Relaxed crystal structures

Li2Pt(OH)6 (P-3), relaxed in r2SCAN+D4:
{"group": "P-3", "cell": {"a": 5.327, "c": 4.469}, "sites": [["Li", "2d", "1/3", "2/3", 0.0458], ["Pt", "1a", 0, 0, 0], ["O", "6g", -0.0071, 0.3161, 0.2412], ["H", "6g", 0.1371, 0.7745, 0.5898]]}

LiOH·H2O (Pm), relaxed in r2SCAN+D4:
{"group": "Pm", "cell": {"a": 3.153, "b": 3.418, "c": 4.352, "beta": 108.01}, "sites": [["Li", "1a", 0, 0, 0], ["O", "1a", 0.616, 0, 0.2764], ["O", "1b", -0.0545, 0.5, 0.7512], ["H", "2c", 0.7202, 0.2209, 0.433], ["H", "1b", 0.2512, 0.5, 0.7485]]}

LiOH·2H2O (P1), relaxed in r2SCAN+D4:
{"group": "P1", "cell": {"a": 3.206, "b": 3.416, "c": 6.185, "alpha": 106.06, "beta": 82.33, "gamma": 102.61}, "sites": [["Li", "1a", 0, 0, 0], ["O", "1a", 0.4748, 0.0975, 0.2005], ["O", "1a", 0.9323, 0.7372, 0.4965], ["O", "1a", 0.0571, 0.4249, 0.8282], ["H", "1a", 0.5963, 0.3602, 0.3048], ["H", "1a", 0.3184, 0.9281, 0.3023], ["H", "1a", 0.9318, 0.0112, 0.6085], ["H", "1a", 1.0069, 0.5857, 0.5978], ["H", "1a", 0.3655, 0.4547, 0.8044]]}

LiOH·4H2O (P1), relaxed in r2SCAN+D4:
{"group": "P1", "cell": {"a": 3.238, "b": 3.416, "c": 9.322, "alpha": 100.45, "beta": 85.98, "gamma": 95.61}, "sites": [["Li", "1a", 0, 0, 0], ["O", "1a", 0.4872, 0.0673, 0.1322], ["O", "1a", 0.9594, 0.6538, 0.3126], ["O", "1a", 0.4315, 0.2401, 0.4922], ["O", "1a", 0.9021, 0.8327, 0.6783], ["O", "1a", 0.0574, 0.4551, 0.8951], ["H", "1a", 0.6146, 0.2967, 0.1985], ["H", "1a", 0.3389, 0.8995, 0.1976], ["H", "1a", 0.0924, 0.5153, 0.3776], ["H", "1a", 0.8058, 0.8541, 0.3776], ["H", "1a", 0.5723, 0.458, 0.5592], ["H", "1a", 0.2671, 0.0799, 0.5568], ["H", "1a", 0.9046, 0.0865, 0.7497], ["H", "1a", 0.9941, 0.6619, 0.7435], ["H", "1a", 0.3563, 0.4575, 0.8809]]}

LiOH·4H2O (P1), relaxed in r2SCAN:
{"group": "P1", "cell": {"a": 3.263, "b": 3.432, "c": 9.372, "alpha": 100.47, "beta": 86.02, "gamma": 95.76}, "sites": [["Li", "1a", 0, 0, 0], ["O", "1a", 0.4883, 0.0675, 0.1322], ["O", "1a", 0.961, 0.6541, 0.3126], ["O", "1a", 0.4352, 0.2397, 0.4928], ["O", "1a", 0.9065, 0.8323, 0.679], ["O", "1a", 0.0567, 0.4555, 0.896], ["H", "1a", 0.6148, 0.2961, 0.1982], ["H", "1a", 0.3415, 0.9001, 0.1972], ["H", "1a", 0.0928, 0.5165, 0.3773], ["H", "1a", 0.8094, 0.8533, 0.3775], ["H", "1a", 0.5753, 0.4569, 0.5594], ["H", "1a", 0.2723, 0.0803, 0.5571], ["H", "1a", 0.9071, 0.0851, 0.7498], ["H", "1a", 0.9954, 0.6624, 0.7442], ["H", "1a", 0.3533, 0.4585, 0.8818]]}

LiOH·4H2O (P1), relaxed in r2SCAN+D4:
{"group": "P1", "cell": {"a": 3.193, "b": 3.356, "c": 9.527, "alpha": 95.64, "beta": 85.31, "gamma": 94.54}, "sites": [["Li", "1a", 0, 0, 0], ["O", "1a", 0.4804, 0.0384, 0.1322], ["O", "1a", 0.9399, 0.5846, 0.3114], ["O", "1a", 0.3982, 0.1338, 0.4901], ["O", "1a", 0.8528, 0.681, 0.6712], ["O", "1a", 0.0722, 0.4767, 0.9009], ["H", "1a", 0.6067, 0.2519, 0.1967], ["H", "1a", 0.3243, 0.8553, 0.1951], ["H", "1a", 1.0785, 0.4332, 0.3748], ["H", "1a", 0.7725, 0.77, 0.374], ["H", "1a", 0.5494, 0.3315, 0.5544], ["H", "1a", 0.205, -0.0219, 0.5531], ["H", "1a", 0.9591, 0.5865, 0.763], ["H", "1a", 0.6673, -0.1134, 0.7069], ["H", "1a", 0.3746, 0.4705, -0.1126]]}

LiOH·4H2O (Cm), relaxed in r2SCAN+D4:
{"group": "Cm", "cell": {"a": 17.327, "b": 3.664, "c": 3.287, "beta": 89.71}, "sites": [["Li", "2a", 0, 0, 0], ["O", "2a", 0.0651, 0, 0.4979], ["O", "2a", 0.6587, 0, 0.9469], ["O", "2a", 0.2507, 0, 0.3875], ["O", "2a", 0.8472, 0, 0.7696], ["O", "2a", 0.449, 0, 0.027], ["H", "4b", 0.0997, 0.2082, 0.5128], ["H", "4b", 0.1934, 0.2943, -0.019], ["H", "4b", 0.2834, 0.2075, 0.4536], ["H", "4b", 0.3784, 0.2893, 0.8676], ["H", "2a", 0.4387, 0, 0.3163]]}
